Relaxed structures: I-42d CuBS2(110) on P63/mmc WSe2(0001)

3 cells of CuBS2(110) on 10 of WSe2(0001), with [001] along [5-4-10]; the film is strained by +3.7% and −4.4% in the plane and +1.0% along its normal. The learned potential PET-MAD placed the film on the substrate, for up to three pairs of terminations. DFT then relaxed up to 6 Å on each side of the interface, with the rest of the substrate held and the rest of the film rigid, and the same atoms of each slab alone.

The interface (33 B, 33 Cu, 66 S, 80 Se and 40 W atoms), relaxed in r2SCAN+rVV10:
252
Lattice="-1.6497 8.5719 0 -9.8979 -5.7146 0 0 0 60.48" pbc="T T F"
Se -9.892 -1.912 7.903
Se -6.592 -1.912 7.903
Se -8.242 0.946 7.903
Se -4.942 0.946 7.903
Se -1.643 0.946 7.903
Se -9.892 3.803 7.903
Se -6.592 3.803 7.903
Se -3.293 3.803 7.903
Se -4.942 6.66 7.903
Se -1.643 6.66 7.903
W -9.894 -3.816 9.566
W -8.245 -0.959 9.566
W -4.945 -0.959 9.566
W -9.894 1.898 9.566
W -6.595 1.898 9.566
W -3.296 1.898 9.566
W -8.245 4.755 9.566
W -4.945 4.755 9.566
W -1.646 4.755 9.566
W -3.296 7.613 9.566
Se -9.894 -1.912 11.227
Se -6.595 -1.912 11.227
Se -8.245 0.945 11.227
Se -4.945 0.945 11.227
Se -1.646 0.945 11.227
Se -9.894 3.803 11.227
Se -6.595 3.803 11.227
Se -3.295 3.803 11.227
Se -4.945 6.66 11.227
Se -1.646 6.66 11.227
Se -9.898 -3.81 14.543
Se -6.599 -3.81 14.543
Se -8.248 -0.952 14.543
Se -4.949 -0.952 14.543
Se -1.65 -0.952 14.543
Se -9.898 1.905 14.543
Se -6.599 1.905 14.543
Se -3.299 1.905 14.543
Se -4.949 4.762 14.543
Se -1.65 4.762 14.543
W -8.248 -4.762 16.209
W -9.898 -1.905 16.209
W -6.599 -1.905 16.209
W -3.299 -1.905 16.209
W -8.248 0.952 16.209
W -4.949 0.952 16.209
W -1.65 0.952 16.209
W -6.599 3.81 16.209
W -3.299 3.81 16.209
W -1.65 6.667 16.209
Se -9.898 -3.81 17.875
Se -6.599 -3.81 17.875
Se -8.248 -0.952 17.875
Se -4.949 -0.952 17.875
Se -1.65 -0.952 17.875
Se -9.898 1.905 17.875
Se -6.599 1.905 17.875
Se -3.299 1.905 17.875
Se -4.949 4.762 17.875
Se -1.65 4.762 17.875
Se -8.248 -4.762 21.084
Se -9.898 -1.905 21.084
Se -6.599 -1.905 21.084
Se -3.299 -1.905 21.084
Se -8.248 0.952 21.084
Se -4.949 0.952 21.084
Se -1.65 0.952 21.084
Se -6.599 3.81 21.084
Se -3.299 3.81 21.084
Se -1.65 6.667 21.084
W -9.898 -3.81 22.751
W -6.599 -3.81 22.751
W -8.248 -0.952 22.751
W -4.949 -0.952 22.751
W -1.65 -0.952 22.751
W -9.898 1.905 22.751
W -6.599 1.905 22.751
W -3.299 1.905 22.751
W -4.949 4.762 22.751
W -1.65 4.762 22.751
Se -8.248 -4.762 24.417
Se -9.898 -1.905 24.417
Se -6.599 -1.905 24.417
Se -3.299 -1.905 24.417
Se -8.248 0.952 24.417
Se -4.949 0.952 24.417
Se -1.65 0.952 24.417
Se -6.599 3.81 24.417
Se -3.299 3.81 24.417
Se -1.65 6.667 24.417
Se -8.258 -2.864 27.648
Se -9.899 -0.009 27.644
Se -6.602 -0.005 27.645
Se -3.296 -0.003 27.644
Se -1.654 2.847 27.649
Se -8.248 2.851 27.646
Se -6.605 5.703 27.644
Se -3.308 5.707 27.644
Se -1.65 8.565 27.648
Se -4.951 2.85 27.65
W -9.904 -3.816 29.316
W -8.252 -0.961 29.311
W -4.945 -0.96 29.297
W -9.894 1.895 29.305
W -6.601 1.9 29.313
W -3.303 1.897 29.314
W -8.26 4.754 29.308
W -4.956 4.754 29.313
W -1.657 4.756 29.303
W -3.303 7.61 29.308
Se -8.257 -2.861 30.981
Se -4.967 -2.858 30.963
Se -9.908 -0.009 30.972
Se -6.584 -0.012 30.958
Se -3.3 -0.012 30.981
Se -11.541 2.838 30.962
Se -4.952 2.85 30.981
Se -8.25 2.852 30.984
Se -1.659 2.861 30.976
Se -3.303 5.706 30.971
S -8.035 0.207 33.94
S -0.869 1.169 33.941
S -5.256 4.96 33.921
S -7.731 -3.904 34.52
S -4.995 0.865 34.506
S -2.232 5.626 34.512
Cu -2.78 0.202 34.633
Cu -7.165 4.016 34.642
Cu -9.931 -0.757 34.654
B -9.278 -4.986 34.822
B -6.538 -0.22 34.817
B -3.77 4.533 34.814
Cu -8.414 1.247 35.913
Cu -1.265 2.201 35.913
Cu -5.664 6.012 35.89
S -6.185 -1.638 35.963
S -10.586 2.17 35.969
S -3.435 3.121 35.967
B -7.621 -2.907 36.159
B -4.876 1.856 36.152
B -2.124 6.616 36.157
S -9.414 -2.102 36.378
S -2.268 -1.146 36.368
S -6.667 2.665 36.372
S -7.214 -4.001 37.727
S -4.467 0.76 37.722
S -1.718 5.522 37.726
B -9.844 -1.034 37.928
B -2.696 -0.083 37.924
B -7.094 3.729 37.927
Cu -6.321 -0.549 37.986
Cu -10.719 3.262 37.987
Cu -3.574 4.215 37.987
S -8.447 0.282 38.083
S -1.299 1.233 38.082
S -5.698 5.047 38.079
S -9.807 -2.116 39.522
S -2.658 -1.164 39.522
S -7.057 2.646 39.522
Cu -7.672 -2.937 39.663
B -8.45 1.344 39.71
Cu -4.922 1.825 39.663
B -1.301 2.297 39.71
B -5.7 6.106 39.71
Cu -2.173 6.587 39.663
S -5.827 -1.621 39.904
S -10.226 2.189 39.904
S -3.078 3.141 39.904
S -8.029 0.282 41.279
S -0.88 1.234 41.279
S -5.279 5.044 41.279
Cu -9.879 -1.035 41.52
B -6.252 -0.559 41.474
Cu -2.73 -0.082 41.52
B -10.651 3.251 41.474
Cu -7.129 3.728 41.52
B -3.502 4.203 41.474
S -7.61 -4.019 41.661
S -4.861 0.743 41.661
S -2.111 5.505 41.661
S -6.232 -1.64 43.073
S -10.631 2.17 43.073
S -3.483 3.122 43.073
Cu -8.497 1.349 43.215
Cu -1.348 2.301 43.215
Cu -5.747 6.111 43.215
B -7.625 -2.942 43.262
B -4.875 1.82 43.262
B -2.126 6.583 43.262
S -9.401 -2.097 43.456
S -2.253 -1.145 43.456
S -6.652 2.665 43.456
S -7.204 -4.004 44.83
S -4.454 0.758 44.83
S -1.705 5.52 44.83
B -9.826 -1.035 45.025
B -2.678 -0.083 45.025
B -7.077 3.727 45.025
Cu -6.304 -0.558 45.071
Cu -10.703 3.251 45.071
Cu -3.555 4.204 45.071
S -8.435 0.267 45.212
S -1.287 1.219 45.212
S -5.686 5.029 45.212
S -9.807 -2.116 46.625
S -2.658 -1.164 46.625
S -7.057 2.646 46.625
Cu -7.672 -2.937 46.766
B -8.45 1.344 46.813
Cu -4.922 1.825 46.766
B -1.301 2.297 46.813
B -5.7 6.106 46.813
Cu -2.173 6.587 46.766
S -5.827 -1.621 47.007
S -10.226 2.189 47.007
S -3.078 3.141 47.007
S -8.027 0.283 48.398
S -0.879 1.235 48.398
S -5.278 5.045 48.398
Cu -9.891 -1.023 48.614
B -6.243 -0.553 48.56
Cu -2.742 -0.07 48.614
B -10.642 3.257 48.56
Cu -7.141 3.74 48.614
B -3.494 4.209 48.56
S -7.612 -4.002 48.761
S -4.863 0.76 48.761
S -2.114 5.522 48.761
S -6.231 -1.632 50.141
S -10.63 2.178 50.141
S -3.482 3.13 50.141
B -7.648 -2.904 50.366
B -4.898 1.858 50.366
B -2.149 6.62 50.366
Cu -8.588 1.136 50.52
Cu -1.44 2.088 50.52
Cu -5.839 5.898 50.52
S -9.474 -2.132 50.562
S -2.325 -1.18 50.562
S -6.724 2.63 50.562
B -9.717 -0.629 51.651
B -2.568 0.323 51.651
B -6.968 4.133 51.651
Cu -9.176 -4.983 51.845
Cu -6.426 -0.22 51.845
Cu -3.677 4.542 51.845
S -7.144 -3.857 51.959
S -4.394 0.905 51.959
S -1.645 5.668 51.959
S -8.466 0.203 52.609
S -1.318 1.156 52.609
S -5.717 4.965 52.609

The strained slab of I-42d CuBS2(110) alone (33 B, 33 Cu and 66 S atoms), relaxed in r2SCAN+rVV10:
132
Lattice="-1.6497 8.5719 0 -9.8979 -5.7146 0 0 0 32" pbc="T T F"
S -8.01 0.192 6.622
S -0.861 1.145 6.622
S -5.261 4.954 6.622
S -7.73 -3.898 7.259
S -4.98 0.864 7.258
S -2.231 5.626 7.259
Cu -9.898 -0.722 7.432
Cu -2.75 0.23 7.432
Cu -7.149 4.04 7.432
B -9.283 -4.983 7.543
B -6.533 -0.221 7.543
B -3.784 4.541 7.543
Cu -8.408 1.235 8.611
Cu -1.259 2.188 8.611
Cu -5.658 5.997 8.611
S -6.191 -1.631 8.708
S -10.59 2.178 8.708
S -3.441 3.131 8.708
B -7.624 -2.906 8.899
B -4.874 1.856 8.899
B -2.125 6.619 8.899
S -9.421 -2.107 9.121
S -2.273 -1.155 9.122
S -6.672 2.655 9.122
S -7.221 -4 10.47
S -4.471 0.762 10.47
S -1.722 5.524 10.47
B -9.851 -1.035 10.673
Cu -6.329 -0.544 10.732
B -2.702 -0.082 10.673
Cu -10.728 3.266 10.733
B -7.101 3.727 10.673
Cu -3.58 4.218 10.733
S -8.455 0.286 10.822
S -1.307 1.238 10.822
S -5.706 5.048 10.822
S -9.814 -2.115 12.265
S -2.666 -1.163 12.265
S -7.065 2.647 12.265
Cu -7.679 -2.936 12.407
Cu -4.93 1.826 12.407
Cu -2.181 6.588 12.407
B -8.457 1.345 12.454
B -1.309 2.298 12.454
B -5.708 6.107 12.454
S -5.835 -1.62 12.648
S -10.234 2.19 12.648
S -3.085 3.142 12.648
S -8.037 0.283 14.022
S -0.888 1.235 14.022
S -5.287 5.045 14.022
B -6.26 -0.558 14.217
B -10.659 3.252 14.217
B -3.51 4.204 14.217
Cu -9.886 -1.034 14.263
Cu -2.738 -0.081 14.263
Cu -7.137 3.729 14.263
S -7.618 -4.018 14.404
S -4.869 0.744 14.404
S -2.119 5.506 14.404
S -6.24 -1.639 15.816
S -10.639 2.171 15.816
S -3.491 3.123 15.816
B -7.632 -2.941 16.005
Cu -8.504 1.35 15.958
B -4.883 1.821 16.005
Cu -1.356 2.302 15.958
Cu -5.755 6.112 15.958
B -2.134 6.584 16.005
S -9.409 -2.096 16.199
S -2.26 -1.144 16.199
S -6.659 2.666 16.199
S -7.212 -4.003 17.573
S -4.462 0.759 17.573
S -1.713 5.521 17.573
B -9.834 -1.034 17.769
Cu -6.312 -0.557 17.814
B -2.685 -0.082 17.769
Cu -10.711 3.252 17.814
B -7.084 3.728 17.769
Cu -3.563 4.205 17.814
S -8.443 0.268 17.956
S -1.294 1.22 17.956
S -5.694 5.03 17.956
S -9.814 -2.115 19.368
S -2.666 -1.163 19.368
S -7.065 2.647 19.368
Cu -7.679 -2.936 19.51
Cu -4.93 1.826 19.51
Cu -2.181 6.588 19.51
B -8.457 1.345 19.556
B -1.309 2.298 19.556
B -5.708 6.107 19.556
S -5.835 -1.62 19.75
S -10.234 2.19 19.75
S -3.085 3.142 19.75
S -8.035 0.284 21.141
S -0.887 1.236 21.141
S -5.286 5.046 21.141
B -6.251 -0.552 21.304
B -10.65 3.257 21.304
B -3.502 4.21 21.304
Cu -9.899 -1.022 21.357
Cu -2.75 -0.069 21.357
Cu -7.149 3.741 21.357
S -7.62 -4.001 21.504
S -4.871 0.761 21.504
S -2.121 5.523 21.504
S -6.239 -1.631 22.885
S -10.638 2.179 22.885
S -3.49 3.131 22.885
B -7.656 -2.903 23.109
B -4.906 1.859 23.109
B -2.157 6.621 23.109
S -9.481 -2.131 23.305
S -2.333 -1.179 23.305
Cu -8.596 1.137 23.264
Cu -1.447 2.09 23.264
S -6.732 2.631 23.305
Cu -5.846 5.899 23.264
B -9.725 -0.628 24.395
B -2.576 0.324 24.395
B -6.975 4.134 24.395
Cu -9.184 -4.982 24.588
Cu -6.434 -0.219 24.588
Cu -3.685 4.543 24.588
S -7.152 -3.856 24.702
S -4.402 0.906 24.702
S -1.653 5.668 24.702
S -8.474 0.204 25.352
S -1.326 1.157 25.352
S -5.725 4.966 25.352
